Relaxed point defects in NbMg2Au3O6 (C2/m)

Each is one defect in a periodic cell, named by the atoms that it adds and removes. Nearby atoms may have rearranged, and its site needn't be the most stable one. Unless it was free, the lattice is the bulk crystal's, which may come from another functional.

One interstitial Au atom (Au19Mg12Nb6O36, charge +2, atomic moments summing to 1 μB), loosely relaxed in r2SCAN:
73
Lattice="-7.1807 0 6.1556 -5.3824 9.3059 -0.0017 -8.9664 0 -6.1606" pbc="T T T"
Nb -11.649 4.651 -6.064
Nb -8.906 0.004 -6.021
O -12.632 6.146 -5.179
O -9.817 1.549 -5.145
Au -13.052 5.929 -3.159
Au -12.452 0.024 -3.085
Au -7.108 0.049 -3.07
Au -9.826 1.551 -3.087
Au -12.525 3.055 -3.09
Au -7.181 3.098 -3.089
Au -9.832 4.603 -3.076
Au -15.254 7.823 -3.107
Au -10.927 7.106 -2.656
O -9.874 1.487 -1.051
O -4.402 4.627 -1.059
O -18.007 6.106 -1.057
O -12.757 6.063 -1.081
O -7.197 6.127 -1.06
O -15.225 7.859 -1.055
O -12.421 0.041 -1.049
O -7.01 0.024 -1.04
O -15.223 1.475 -1.034
O -4.502 1.464 -1.043
O -12.593 3.182 -1.042
O -7.188 3.195 -1.044
O -15.212 4.613 -1.036
O -9.775 4.654 -1.038
O -9.836 7.863 -0.933
Mg -13.404 1.544 -0.073
Mg -8.021 1.58 -0.118
Mg -2.648 1.559 -0.094
Mg -16.145 3.083 -0.082
Mg -10.747 3.091 -0.095
Mg -5.352 3.098 -0.084
Mg -16.135 6.2 -0.133
Mg -5.374 6.201 -0.135
Mg -18.816 7.767 -0.113
Mg -13.42 7.768 -0.088
Mg -8.008 7.779 -0.102
Mg -10.731 6.189 0.021
Nb -13.465 4.616 0.127
Nb -8.056 4.655 0.106
Nb -16.094 9.291 0.117
Nb -5.317 0.004 0.166
O -17.05 7.73 0.846
O -14.309 0.004 1.033
O -3.521 0.025 1.018
O -8.834 0.104 0.982
O -11.615 1.558 1.013
O -6.201 1.58 1.033
O -14.357 3.075 1.009
O -8.958 3.13 1.002
O -3.545 3.093 1.005
O -17.072 4.642 1.029
O -6.298 4.635 1.025
O -11.673 4.651 1.005
O -14.344 6.188 1.008
O -8.915 6.204 1.013
O -11.655 7.743 0.997
O -6.252 7.769 0.985
Au -15.997 8.283 2.752
Au -8.488 0.289 3.044
Au -11.65 1.568 3.071
Au -6.115 1.589 3.092
Au -8.999 3.169 3.058
Au -11.647 4.624 3.062
Au -6.401 4.572 3.084
Au -14.298 6.125 3.06
Au -8.973 6.222 3.066
Au -11.613 7.741 3.065
O -8.769 0.075 5.086
O -9.011 3.184 5.101
O -11.673 7.844 5.114

O in place of one Mg atom (Au18Mg11Nb6O37, charge -2), loosely relaxed in r2SCAN:
72
Lattice="-7.1807 0 6.1556 -5.3824 9.3059 -0.0017 -8.9664 0 -6.1606" pbc="T T T"
O -12.515 6.081 -5.163
O -9.918 1.258 -5.02
Au -12.518 3.091 -3.107
Au -7.154 3.067 -3.096
Au -12.506 6.168 -3.101
Au -15.218 7.753 -3.13
Au -12.535 9.271 -3.067
Au -9.874 1.503 -3.021
Au -9.84 4.686 -2.972
Au -9.849 7.741 -3.043
Au -17.925 9.27 -3.046
O -15.029 4.879 -1.198
O -15.2 1.39 -1.089
O -12.563 3.107 -1.053
O -7.179 3.084 -1.056
O -4.445 4.663 -1.057
O -7.182 6.18 -1.069
O -15.259 7.87 -1.064
O -4.581 1.429 -1.007
O -9.89 1.527 -0.978
O -9.858 4.624 -0.971
O -17.918 6.171 -1.029
O -12.503 6.175 -1.031
O -9.876 7.79 -0.975
O -17.865 9.287 -0.995
O -12.479 9.279 -1.01
O -7.133 9.283 -1.031
Nb -13.512 4.6 -0.059
Nb -8.038 4.646 -0.126
Mg -16.077 6.252 -0.12
Mg -13.429 7.725 -0.058
Nb -16.137 0.085 -0.026
Mg -8.057 1.532 -0.02
Mg -2.678 1.514 0.023
Mg -13.468 1.551 -0.005
Mg -10.772 3.107 0.039
Mg -5.345 3.091 -0.036
Mg -10.769 6.186 0.037
Mg -5.328 6.198 0.005
Mg -18.852 7.711 0.029
Mg -8.029 7.738 0.026
Nb -10.763 0.001 0.065
Nb -10.757 9.282 0.092
O -16.975 3.829 0.334
O -6.343 4.612 0.949
O -11.642 1.525 1.029
O -6.26 1.542 1.015
O -8.881 3.14 0.951
O -3.549 3.13 1.012
O -11.696 4.67 1
O -8.899 6.12 1.002
O -14.32 6.177 0.974
O -6.225 7.723 0.986
O -16.996 7.789 1.035
O -19.768 9.296 1.035
O -14.363 9.285 1.015
O -14.15 3.17 1.059
O -11.656 7.765 1.053
O -8.997 9.273 1.052
O -17.057 5.032 1.204
Au -9.087 3.047 2.952
Au -11.684 4.658 3.046
Au -6.246 4.692 2.973
Au -14.326 6.222 3.025
Au -11.691 1.516 3.093
Au -6.259 1.57 3.06
Au -8.933 6.165 3.062
Au -11.652 7.743 3.118
Au -14.34 9.284 3.073
O -9.486 2.959 4.889
O -11.661 7.764 5.161
Nb -9.785 4.556 6.031

O in place of one Mg atom (Au18Mg11Nb6O37, charge -4), loosely relaxed in r2SCAN:
72
Lattice="-7.1807 0 6.1556 -5.3824 9.3059 -0.0017 -8.9664 0 -6.1606" pbc="T T T"
O -12.667 6.165 -5.196
O -9.917 1.374 -5.077
O -10.429 4.743 -4.946
Au -15.243 7.774 -3.201
Au -12.522 9.247 -3.15
Au -9.885 1.542 -3.058
Au -12.654 3.091 -3.095
Au -15.237 4.711 -3.101
Au -12.622 6.185 -3.106
Au -9.878 7.681 -3.098
Au -6.997 2.892 -3.047
Au -10.07 4.627 -2.978
O -15.227 1.334 -1.157
O -15.215 7.916 -1.166
O -7.082 0.03 -1.088
O -1.757 0.028 -1.066
O -12.661 3.099 -1.052
O -4.583 4.661 -1.05
O -15.13 4.812 -1.112
O -12.58 6.136 -1.058
O -7.281 6.134 -1.076
O -9.927 1.513 -1.03
O -4.509 1.498 -1.039
O -7.264 3.163 -1.041
O -9.855 4.618 -0.98
O -17.942 6.128 -1.046
O -9.906 7.796 -1.046
O -17.835 9.198 -1.044
Mg -13.403 1.442 -0.195
Mg -13.382 7.749 -0.217
Mg -8.112 1.562 -0.091
Mg -5.429 6.224 -0.054
Mg -8.081 7.767 -0.071
Nb -5.373 0.009 0.008
Nb -16.14 0.106 -0.001
Mg -2.682 1.572 0.003
Mg -10.885 3.085 -0.027
Mg -5.425 3.109 -0.044
Nb -8.117 4.658 0.018
Mg -10.862 6.163 -0.037
Mg -18.875 7.676 -0.049
Nb -16.08 9.178 0.053
Nb -13.74 4.526 0.268
Mg -16.156 5.928 0.267
O -6.306 1.547 0.943
O -6.309 7.763 0.914
O -14.303 9.302 0.948
O -3.621 0.002 0.995
O -11.47 1.404 1.001
O -8.971 3.11 0.986
O -3.669 3.104 0.991
O -6.384 4.644 1.007
O -11.73 4.673 1.012
O -8.988 6.201 0.989
O -14.147 6.496 0.998
O -17.012 7.665 0.987
O -11.577 7.824 1
O -19.763 9.228 0.952
O -13.682 2.73 1.172
O -15.25 4.48 1.383
Au -8.931 0.023 3.024
Au -6.278 1.557 2.992
Au -9.018 3.083 3.024
Au -11.703 4.667 3.048
Au -14.307 6.352 3.033
Au -11.588 1.473 3.053
Au -8.97 6.198 3.055
Au -11.654 7.76 3.06
Au -8.945 9.262 3.059
O -9.202 3.107 5.034
O -11.72 7.767 5.1
Nb -9.921 4.606 6.041

O in place of one Mg atom (Au18Mg11Nb6O37, charge -3, atomic moments summing to 0.9 μB), relaxed in r2SCAN:
72
Lattice="-7.1807 0 6.1556 -5.3824 9.3059 -0.0017 -8.9664 0 -6.1606" pbc="T T T"
Nb -8.963 0.085 -6.124
O -12.568 6.122 -5.152
O -9.962 1.361 -5.084
Au -7.228 2.639 -3.161
Au -15.292 7.755 -3.182
Au -9.958 1.517 -3.064
Au -12.609 3.123 -3.057
Au -15.241 4.647 -3.065
Au -9.911 4.676 -3.073
Au -12.595 6.144 -3.064
Au -9.949 7.733 -3.105
Au -12.564 9.171 -3.119
O -15.272 1.253 -1.201
O -1.771 0.004 -1.057
O -7.229 3.107 -1.087
O -17.977 6.124 -1.085
O -7.246 6.162 -1.08
O -15.334 7.891 -1.138
O -17.873 9.236 -1.064
O -12.5 9.297 -1.061
O -9.948 1.513 -1.029
O -4.534 1.469 -1.04
O -12.637 3.148 -1.018
O -9.843 4.626 -1.047
O -4.461 4.648 -1.015
O -15.117 4.748 -1.03
O -12.599 6.108 -1.013
O -9.939 7.802 -1.043
Mg -13.45 1.478 -0.239
Mg -13.448 7.732 -0.209
Mg -2.69 1.54 -0.052
Mg -8.108 1.564 -0.082
Mg -5.375 3.105 -0.067
Nb -8.059 4.646 -0.104
Mg -16.172 6.203 -0.114
Mg -18.892 7.676 -0.083
Mg -8.077 7.741 -0.053
Mg -10.841 3.118 -0.043
Nb -18.756 4.565 0.013
Mg -10.841 6.141 -0.039
Mg -5.369 6.187 -0.03
Nb -16.149 9.273 0.079
Nb -10.779 9.282 0.062
Nb -13.691 4.556 0.307
O -6.295 1.558 0.934
O -14.234 2.755 0.937
O -14.415 6.448 0.869
O -6.287 7.733 0.935
O -8.986 0.03 0.968
O -11.642 1.491 0.987
O -8.964 3.134 0.955
O -3.581 3.09 1.025
O -11.721 4.633 1.02
O -6.383 4.618 1.012
O -8.981 6.148 0.957
O -17.074 7.761 0.978
O -11.659 7.778 1.005
O -19.779 9.201 0.972
O -9.016 9.278 0.99
O -17.183 4.8 1.072
O -14.228 4.63 2.252
Au -8.976 0.091 3.046
Au -6.29 1.514 2.971
Au -9.003 3.075 2.998
Au -8.984 6.172 3.013
Au -14.435 6.628 2.984
Au -8.976 9.262 3.049
Au -11.667 1.525 3.054
Au -11.593 4.635 3.086
Au -11.681 7.713 3.071
O -9.189 3.136 5.024
O -11.731 7.736 5.109

O in place of one Nb atom (Au18Mg12Nb5O37, charge -1, atomic moments summing to 1.8 μB), loosely relaxed in r2SCAN:
72
Lattice="-7.1807 0 6.1556 -5.3824 9.3059 -0.0017 -8.9664 0 -6.1606" pbc="T T T"
Nb -11.625 4.626 -6.078
O -12.558 6.136 -5.139
O -9.992 1.737 -5.002
Au -9.931 1.611 -3.059
Au -12.574 3.074 -3.088
Au -15.233 4.666 -3.092
Au -9.836 4.656 -3.071
Au -12.574 6.177 -3.087
Au -9.894 7.745 -3.085
Au -15.233 7.833 -3.068
Au -17.92 9.295 -3.073
Au -12.466 9.285 -3.091
Au -7.19 3.089 -3.043
O -7.438 9.303 -1.162
O -15.159 1.692 -1.12
O -4.384 4.587 -1.052
O -7.116 0.004 -1.035
O -9.908 1.472 -1.013
O -4.57 1.484 -1.027
O -12.571 3.166 -1.038
O -7.226 3.174 -0.999
O -15.168 4.677 -1.041
O -9.769 4.664 -1.013
O -17.956 6.113 -1.026
O -12.598 6.15 -1.037
O -7.229 6.114 -1.035
O -15.287 7.836 -1.021
O -9.972 7.802 -1.04
O -17.805 9.302 -1.042
Mg -5.343 6.199 -0.158
Mg -8.087 7.778 -0.153
Mg -8.084 1.543 -0.07
Mg -10.763 3.104 -0.064
Mg -16.139 6.199 -0.059
Mg -10.79 6.208 -0.051
Mg -13.463 7.756 -0.066
Mg -13.563 1.474 -0.031
Mg -2.599 1.491 -0.009
Mg -16.151 2.955 -0.015
Mg -5.383 3.099 -0.048
Nb -13.48 4.616 0.04
Mg -18.928 7.781 -0.033
Nb -10.792 0.003 0.142
Nb -5.395 0.017 0.086
Nb -8.075 4.669 0.148
O -5.662 8.806 0.38
O -8.972 0.004 1
O -6.293 1.533 1.026
O -11.639 1.571 1.025
O -8.963 3.108 1.017
O -3.613 3.111 1.019
O -17.052 4.663 1.023
O -11.686 4.66 1.002
O -6.274 4.681 1.003
O -14.325 6.182 1.006
O -8.958 6.235 1.011
O -17.008 7.728 1.015
O -6.29 7.714 1.028
O -11.681 7.785 0.999
O -9.029 9.268 1.044
O -14.312 3.147 1.064
O -19.522 9.275 1.115
Au -11.656 7.725 3.049
Au -9.043 0.001 3.057
Au -11.678 1.557 3.085
Au -6.251 1.61 3.101
Au -8.971 3.077 3.081
Au -11.637 4.625 3.059
Au -14.356 6.196 3.066
Au -8.969 6.219 3.085
O -11.542 7.539 4.985
O -9.014 3.164 5.121

O in place of one Nb atom (Au18Mg12Nb5O37, charge -3, atomic moments summing to 1.8 μB), loosely relaxed in r2SCAN:
72
Lattice="-7.1807 0 6.1556 -5.3824 9.3059 -0.0017 -8.9664 0 -6.1606" pbc="T T T"
O -9.251 0.472 -5.744
O -9.871 1.563 -5.128
O -12.499 6.088 -5.12
Au -12.539 0.005 -3.064
Au -9.837 1.482 -3.056
Au -12.53 3.075 -3.131
Au -7.199 3.102 -3.077
Au -9.855 4.614 -3.117
Au -12.547 6.195 -3.076
Au -15.287 7.692 -3.053
Au -12.472 9.295 -3.073
Au -9.869 7.722 -3.043
O -2.052 0.004 -1.139
O -15.093 1.798 -1.137
O -12.536 3.164 -1.063
O -9.796 4.649 -1.057
O -7.24 6.133 -1.056
O -12.42 0 -1.02
O -9.892 1.473 -1.008
O -4.591 1.499 -1.025
O -7.222 3.145 -1.027
O -4.449 4.597 -1.045
O -15.184 4.715 -1.049
O -17.905 6.159 -1.015
O -12.576 6.181 -1.023
O -15.276 7.837 -0.996
O -9.934 7.792 -0.99
O -12.5 9.296 -1.016
Mg -8.077 1.544 -0.055
Mg -2.708 1.525 -0.12
Mg -16.126 3.083 -0.107
Mg -10.738 3.1 -0.063
Mg -13.528 1.489 -0.008
Mg -5.391 3.08 -0.017
Nb -13.45 4.614 -0.047
Mg -16.127 6.195 0.01
Mg -10.775 6.195 -0.03
Mg -5.384 6.336 -0.005
Mg -18.94 7.812 -0.013
Mg -13.462 7.758 -0.035
Mg -7.991 7.818 -0.007
Nb -8.05 4.696 0.051
Nb -16.169 9.285 0.14
Nb -10.778 9.284 0.086
O -8.967 0.003 1.008
O -3.646 0.03 1.042
O -6.297 1.514 1.018
O -11.608 1.579 1.01
O -8.954 3.129 0.985
O -3.531 3.11 0.971
O -14.316 3.179 1.025
O -17.086 4.592 0.982
O -11.698 4.647 0.987
O -6.299 4.61 0.989
O -9.011 6.149 1.01
O -14.308 6.162 0.997
O -16.996 7.728 1.046
O -11.675 7.78 1.027
O -14.097 0.006 1.13
O -6.439 7.517 1.152
Au -8.973 3.093 3.041
Au -11.668 4.648 3.047
Au -14.34 6.224 3.049
Au -9.028 0.007 3.068
Au -11.69 1.574 3.075
Au -6.265 1.585 3.081
Au -6.269 4.657 3.05
Au -8.98 6.216 3.077
Au -11.649 7.72 3.104
O -8.987 3.126 5.098
O -11.547 7.555 5.054
Nb -9.891 4.68 6.064

O in place of one Nb atom (Au18Mg12Nb5O37, charge -5), loosely relaxed in r2SCAN:
72
Lattice="-7.1807 0 6.1556 -5.3824 9.3059 -0.0017 -8.9664 0 -6.1606" pbc="T T T"
Nb -11.664 4.637 -6.142
O -9.513 1.072 -5.82
O -12.537 6.125 -5.134
O -10.125 2.013 -4.809
Au -12.448 3.121 -3.152
Au -7.171 3.092 -3.057
Au -9.817 4.643 -3.085
Au -12.579 6.185 -3.085
Au -15.315 7.712 -3.075
Au -17.903 9.298 -3.064
Au -12.504 9.267 -3.093
Au -9.916 7.648 -3.042
Au -9.858 1.572 -2.899
O -7.663 9.163 -1.252
O -14.699 2.315 -1.211
O -12.261 3.206 -1.112
O -4.403 4.617 -1.071
O -15.308 4.837 -1.095
O -7.232 6.076 -1.096
O -12.384 0.006 -1.008
O -4.574 1.503 -1.029
O -7.208 3.112 -1
O -9.741 4.627 -1.019
O -12.608 6.11 -1.036
O -17.963 6.152 -1.007
O -9.999 7.652 -0.982
O -15.292 7.864 -1.003
O -12.514 9.264 -1.026
O -9.835 1.453 -0.89
Nb -13.555 4.419 -0.296
Mg -2.523 1.402 -0.104
Mg -16.157 2.963 -0.061
Mg -8.028 1.509 -0.001
Mg -10.671 3.102 0.04
Mg -5.378 3.057 -0.049
Mg -10.85 6.115 0.032
Mg -16.142 6.22 0.009
Mg -5.362 6.349 -0.048
Mg -13.456 7.676 -0.032
Mg -18.936 7.787 -0.043
Mg -8.007 7.759 0.002
Nb -10.736 9.245 -0.035
Mg -13.516 1.425 0.059
Nb -8.017 4.705 0.078
Nb -16.145 9.273 0.196
O -14.303 6.064 0.928
O -6.259 1.429 1.028
O -11.625 1.582 1.016
O -8.888 3.1 1.027
O -3.613 3.116 0.96
O -14.284 3.182 1.046
O -11.778 4.584 0.966
O -6.247 4.564 0.962
O -17.082 4.681 0.999
O -9.055 6.1 1.03
O -17.003 7.698 1.046
O -11.667 7.779 1.015
O -14.292 9.243 0.983
O -9.045 9.283 1.035
O -6.496 7.381 1.145
O -19.448 9.247 1.121
Au -11.687 4.628 3.016
Au -6.301 4.728 3.013
Au -14.321 6.139 2.979
Au -14.526 9.218 3
Au -11.691 1.575 3.075
Au -6.096 1.751 3.063
Au -8.937 3.072 3.07
Au -9.021 6.203 3.095
Au -11.664 7.747 3.079
O -11.567 7.623 5.031
O -9.002 3.148 5.108

O in place of one Nb atom (Au18Mg12Nb5O37, charge -2, atomic moments summing to 2.8 μB), loosely relaxed in r2SCAN:
72
Lattice="-7.1807 0 6.1556 -5.3824 9.3059 -0.0017 -8.9664 0 -6.1606" pbc="T T T"
Nb -11.629 4.618 -6.057
O -12.562 6.139 -5.142
O -10.002 1.744 -5.004
Au -9.931 1.606 -3.057
Au -12.573 3.068 -3.087
Au -15.225 4.669 -3.092
Au -9.833 4.656 -3.07
Au -12.567 6.182 -3.087
Au -9.895 7.738 -3.08
Au -15.235 7.818 -3.064
Au -17.912 9.293 -3.073
Au -12.485 9.296 -3.094
Au -7.193 3.087 -3.045
O -7.439 9.304 -1.163
O -15.152 1.705 -1.124
O -7.115 0.006 -1.036
O -9.91 1.469 -1.008
O -4.574 1.481 -1.021
O -12.566 3.173 -1.034
O -7.229 3.178 -0.998
O -4.385 4.588 -1.045
O -15.167 4.68 -1.037
O -9.774 4.665 -1.009
O -17.959 6.105 -1.02
O -12.597 6.149 -1.035
O -7.233 6.115 -1.032
O -15.29 7.832 -1.016
O -9.974 7.802 -1.031
O -17.799 9.301 -1.036
Mg -5.341 6.203 -0.166
Mg -8.087 7.781 -0.155
Mg -8.086 1.542 -0.077
Mg -10.763 3.104 -0.065
Mg -5.385 3.099 -0.056
Mg -16.139 6.199 -0.063
Mg -13.464 7.756 -0.076
Mg -13.565 1.474 -0.038
Mg -2.599 1.489 -0.013
Mg -16.152 2.948 -0.02
Nb -13.48 4.615 0.045
Mg -10.792 6.207 -0.048
Mg -18.926 7.776 -0.041
Nb -5.397 0.014 0.1
Nb -8.073 4.67 0.148
Nb -10.796 0 0.157
O -5.655 8.806 0.4
O -8.967 0.002 0.992
O -6.302 1.539 1.015
O -11.637 1.578 1.023
O -8.965 3.108 1.014
O -3.62 3.102 1.013
O -17.045 4.666 1.02
O -11.684 4.658 1.001
O -6.275 4.679 1
O -14.325 6.185 1.003
O -8.959 6.233 1.012
O -17.007 7.719 1.015
O -6.294 7.702 1.027
O -11.689 7.779 0.993
O -9.023 9.266 1.037
O -14.316 3.142 1.058
O -19.507 9.272 1.109
Au -11.658 7.742 3.046
Au -9.037 0.008 3.05
Au -11.677 1.565 3.087
Au -6.253 1.607 3.093
Au -8.967 3.087 3.081
Au -11.632 4.629 3.062
Au -14.347 6.206 3.064
Au -8.968 6.211 3.089
O -11.538 7.54 4.985
O -9.018 3.169 5.123

O in place of one Nb atom (Au18Mg12Nb5O37, charge -4, atomic moments summing to 0.9 μB), loosely relaxed in r2SCAN:
72
Lattice="-7.1807 0 6.1556 -5.3824 9.3059 -0.0017 -8.9664 0 -6.1606" pbc="T T T"
O -9.394 0.871 -5.884
O -12.512 6.078 -5.14
O -10.031 1.789 -4.956
Au -12.45 3.099 -3.17
Au -7.179 3.103 -3.071
Au -9.841 4.611 -3.125
Au -12.565 6.168 -3.095
Au -15.315 7.695 -3.057
Au -12.499 9.273 -3.065
Au -9.845 1.472 -2.965
Au -9.881 7.692 -3.008
Au -17.922 9.3 -3.041
O -14.754 2.254 -1.196
O -12.303 3.174 -1.116
O -9.752 4.637 -1.06
O -4.454 4.594 -1.096
O -15.308 4.829 -1.084
O -7.237 6.117 -1.093
O -7.48 9.281 -1.14
O -12.405 0.001 -0.989
O -4.598 1.457 -1.008
O -7.221 3.117 -1.02
O -12.607 6.129 -1.048
O -17.921 6.2 -1.005
O -9.946 7.746 -0.957
O -15.294 7.859 -0.988
O -12.494 9.256 -0.998
O -9.855 1.451 -0.938
Nb -13.541 4.446 -0.288
Mg -2.701 1.508 -0.091
Mg -16.171 3.007 -0.089
Mg -8.056 1.52 -0.024
Mg -10.683 3.105 0.009
Mg -5.39 3.059 -0.046
Nb -8.028 4.711 0.044
Mg -10.829 6.128 -0.023
Mg -5.384 6.346 -0.015
Mg -13.473 7.679 -0.024
Mg -18.947 7.815 0.006
Mg -7.999 7.799 0.018
Mg -13.49 1.459 0.055
Mg -16.142 6.205 0.062
Nb -10.789 9.245 0.121
Nb -16.149 9.273 0.175
O -3.569 3.136 0.937
O -11.773 4.6 0.938
O -14.304 6.072 0.943
O -6.298 1.486 1.037
O -11.598 1.577 1.035
O -8.91 3.117 1.002
O -14.284 3.195 1.036
O -17.123 4.61 0.97
O -6.27 4.576 0.959
O -9.056 6.1 1.016
O -11.69 7.732 1.036
O -14.317 9.259 1.029
O -3.644 0.011 1.057
O -16.998 7.72 1.083
O -19.482 9.301 1.14
O -6.494 7.405 1.165
Au -8.956 3.08 3.046
Au -11.701 4.623 2.983
Au -6.3 4.722 3.019
Au -14.33 6.159 2.989
Au -11.687 1.541 3.097
Au -6.129 1.746 3.079
Au -9.008 6.208 3.084
Au -11.647 7.726 3.109
Au -14.397 9.275 3.078
O -8.998 3.106 5.094
O -11.55 7.585 5.057
Nb -9.898 4.684 6.018

O in place of one Au atom (Au17Mg12Nb6O37, charge -1), loosely relaxed in r2SCAN:
72
Lattice="-7.1807 0 6.1556 -5.3824 9.3059 -0.0017 -8.9664 0 -6.1606" pbc="T T T"
Nb -9.021 0.065 -6.031
O -12.513 6.141 -5.155
O -9.849 1.504 -5.145
Au -9.852 7.788 -3.153
Au -7.202 0.022 -3.051
Au -12.539 3.111 -3.098
Au -7.165 3.092 -3.099
Au -9.884 4.654 -3.088
Au -12.535 6.215 -3.097
Au -15.228 7.684 -3.073
O -10.41 0.981 -1.947
O -17.952 6.175 -1.056
O -9.88 7.769 -1.065
O -7.158 0.013 -0.999
O -15.276 1.512 -1.003
O -4.481 1.542 -1.034
O -12.554 3.12 -1.035
O -7.134 3.095 -1.033
O -15.256 4.64 -1.039
O -9.875 4.681 -1.029
O -4.465 4.657 -1.025
O -12.561 6.207 -1.025
O -7.178 6.206 -1.047
O -15.226 7.732 -1.012
O -17.999 9.263 -1.037
O -7.139 9.289 -1.017
O -9.704 1.77 -0.899
Nb -10.755 0.052 -0.199
Nb -8.062 4.644 -0.199
Nb -13.475 4.658 -0.157
Nb -10.743 9.3 -0.121
Mg -13.468 1.536 0
Mg -2.678 1.546 0.044
Mg -16.154 6.226 0.039
Mg -5.377 6.229 0.012
Mg -8.07 7.746 0.019
Mg -18.871 7.768 -0.003
Mg -16.154 3.085 0.053
Mg -5.36 3.109 0.065
Mg -10.782 3.165 0.111
Mg -10.765 6.217 0.065
Mg -13.462 7.763 0.068
Mg -7.992 1.545 0.151
O -17.018 7.847 0.94
O -9.059 0.007 1.014
O -11.627 1.491 0.968
O -6.185 1.489 1.041
O -14.305 3.174 1.005
O -8.898 3.202 1.007
O -3.537 3.169 1.015
O -17.125 4.663 1.018
O -11.766 4.677 1.016
O -6.377 4.656 0.986
O -14.316 6.116 1
O -8.921 6.125 0.975
O -11.614 7.832 1.022
O -6.27 7.768 1.04
O -9.056 9.281 1.007
O -14.411 0.003 1.061
Au -11.644 1.553 3.04
Au -6.314 4.637 3.046
Au -14.342 6.197 3.047
Au -8.956 6.197 3.032
Au -6.25 1.54 3.106
Au -8.955 3.11 3.06
Au -11.682 4.669 3.068
Au -11.681 7.773 3.097
Au -14.373 9.29 3.077
Au -9.061 9.262 3.062
O -8.99 3.119 5.125
O -11.718 7.809 5.149
Nb -9.864 4.662 6.046

O in place of one Au atom (Au17Mg12Nb6O37, charge -3), loosely relaxed in r2SCAN:
72
Lattice="-7.1807 0 6.1556 -5.3824 9.3059 -0.0017 -8.9664 0 -6.1606" pbc="T T T"
Nb -9.013 0.1 -6.086
O -12.567 6.109 -5.201
O -9.855 1.464 -5.015
Mg -8.958 3.114 -4.397
Au -9.873 7.761 -3.156
Au -12.569 3.054 -3.121
Au -12.754 6.264 -3.145
Au -15.283 7.779 -3.125
Au -12.603 9.247 -3.056
Au -6.511 2.667 -3.004
Au -10.354 4.963 -3.026
O -8.315 3.812 -2.624
O -15.218 4.885 -1.243
O -15.249 1.311 -1.086
O -12.585 3.065 -1.075
O -4.469 4.638 -1.059
O -17.987 6.185 -1.125
O -12.608 6.193 -1.074
O -7.205 6.151 -1.12
O -9.894 7.747 -1.076
O -15.265 7.77 -1.071
O -17.951 9.296 -1.051
O -9.893 1.488 -1.013
O -4.442 1.457 -1.026
O -10.045 4.644 -0.962
O -12.543 9.252 -0.997
O -7.142 9.283 -1.012
O -7.082 2.901 -0.737
Nb -8.12 4.462 -0.499
Nb -10.747 0.039 -0.231
Nb -13.627 4.575 -0.198
Nb -10.75 9.252 -0.093
Mg -13.5 1.533 0.001
Mg -16.199 6.208 -0.027
Mg -5.415 6.192 -0.031
Mg -18.892 7.73 -0.002
Mg -13.469 7.691 0.023
Mg -8.071 7.654 0
Mg -8.095 1.483 0.142
Mg -2.657 1.526 0.053
Mg -10.836 3.089 0.054
Mg -5.359 3.099 0.146
Mg -10.823 6.14 0.081
O -14.444 3.152 0.792
O -9.003 3.147 0.933
O -6.405 4.683 0.886
O -14.386 6.105 0.938
O -8.948 6.064 0.886
O -11.649 1.446 1.005
O -3.524 3.125 1.002
O -11.88 4.625 0.994
O -17.186 4.682 0.983
O -17.048 7.792 0.952
O -11.625 7.77 1.024
O -6.28 7.768 0.993
O -14.443 9.233 1.019
O -9.023 9.23 1.006
O -19.794 9.286 1.049
O -6.17 1.375 1.074
Au -6.381 4.713 2.899
Au -8.991 6.148 2.929
Au -8.989 3.113 2.967
Au -11.717 4.67 3.032
Au -14.341 6.236 2.974
Au -11.445 1.4 3.052
Au -6.237 1.467 3.085
Au -11.665 7.729 3.102
Au -14.346 9.253 3.079
Au -8.965 9.259 3.055
O -9.168 3.065 5.005
O -11.72 7.766 5.149
Nb -9.822 4.604 5.944

O in place of one Au atom (Au17Mg12Nb6O37, charge -2, atomic moments summing to 1 μB), relaxed in r2SCAN:
72
Lattice="-7.1807 0 6.1556 -5.3824 9.3059 -0.0017 -8.9664 0 -6.1606" pbc="T T T"
Nb -9.004 0.094 -6.134
O -12.574 6.099 -5.182
O -9.852 1.449 -5.05
Mg -9.002 3.096 -4.437
Au -9.857 7.783 -3.151
Au -12.575 3.042 -3.118
Au -12.739 6.226 -3.128
Au -15.272 7.754 -3.122
Au -12.592 9.239 -3.072
Au -6.632 2.773 -3.023
Au -10.389 4.975 -3.006
O -8.514 3.871 -2.584
O -15.191 4.777 -1.196
O -15.214 1.335 -1.092
O -12.618 3.075 -1.064
O -17.974 6.166 -1.109
O -7.214 6.154 -1.104
O -15.26 7.743 -1.067
O -9.894 7.753 -1.07
O -17.942 9.277 -1.054
O -9.89 1.489 -1.045
O -4.445 1.462 -1.029
O -4.476 4.644 -1.043
O -12.626 6.161 -1.041
O -12.533 9.241 -1.023
O -7.143 9.277 -1.029
O -6.998 2.919 -0.941
O -10.092 4.706 -0.945
Nb -8.151 4.495 -0.502
Nb -10.736 0.038 -0.238
Nb -13.596 4.589 -0.151
Nb -10.741 9.263 -0.1
Mg -13.481 1.512 0.001
Mg -8.067 1.483 0.038
Mg -2.652 1.52 0.037
Mg -10.83 3.083 0.037
Mg -16.196 6.197 -0.015
Mg -5.425 6.18 0.004
Mg -18.884 7.722 0.016
Mg -13.474 7.704 0.034
Mg -8.071 7.665 0.017
Mg -5.351 3.089 0.129
Mg -10.827 6.169 0.133
O -8.927 3.153 0.858
O -6.448 4.619 0.883
O -8.938 6.056 0.897
O -6.207 1.415 1.032
O -11.636 1.452 0.988
O -14.316 3.106 1.012
O -3.513 3.12 1.003
O -11.847 4.619 1.024
O -17.194 4.681 1.015
O -14.388 6.1 0.965
O -17.034 7.794 0.961
O -11.636 7.795 1.032
O -6.274 7.769 1
O -9.032 9.236 1.011
O -19.799 9.284 1.045
O -14.434 9.257 0.998
Au -8.971 3.092 2.921
Au -6.388 4.646 2.918
Au -8.975 6.141 2.945
Au -11.492 1.438 3.045
Au -14.324 6.264 2.997
Au -6.239 1.475 3.061
Au -11.687 4.681 3.056
Au -11.661 7.745 3.106
Au -14.35 9.278 3.057
Au -8.962 9.254 3.057
O -9.179 3.076 4.974
O -11.719 7.756 5.153
Nb -9.83 4.591 5.944
